Relaxed surfaces of Sc2SSe (R-3m)

Miller indices refer to the conventional cell with roughly a = 3.8 Å, c = 18.6 Å. A slab's termination, or an adsorbate's site, needn't be the most stable one. Unless it was free, the lattice is the bulk crystal's, which may come from another functional.

A (10-14) slab (6 S, 12 Sc and 6 Se atoms), relaxed in r2SCAN:
24
Lattice="3.7639 0 0 0 7.5708 0 0 0 28.4627" pbc="T T F"
Se 1.882 1.919 7.367
S 1.882 5.694 7.417
Sc 0 3.942 7.73
Sc 0 7.462 7.799
Sc 1.882 5.844 10.077
Sc 1.882 1.744 10.239
S 0 0.01 10.266
Se 0 3.795 10.308
Sc 0 0.128 12.792
S 1.882 1.872 12.857
Se 1.882 5.66 12.895
Sc 0 3.61 13.04
Sc 1.882 2.004 15.423
S 0 3.741 15.606
Se 0 7.525 15.567
Sc 1.882 5.486 15.671
Se 1.882 1.819 18.155
Sc 0 3.87 18.224
S 1.882 5.603 18.197
Sc 0 7.341 18.386
Sc 1.882 1.672 20.732
Sc 1.882 5.723 20.664
S 0 7.49 21.046
Se 0 3.695 21.095
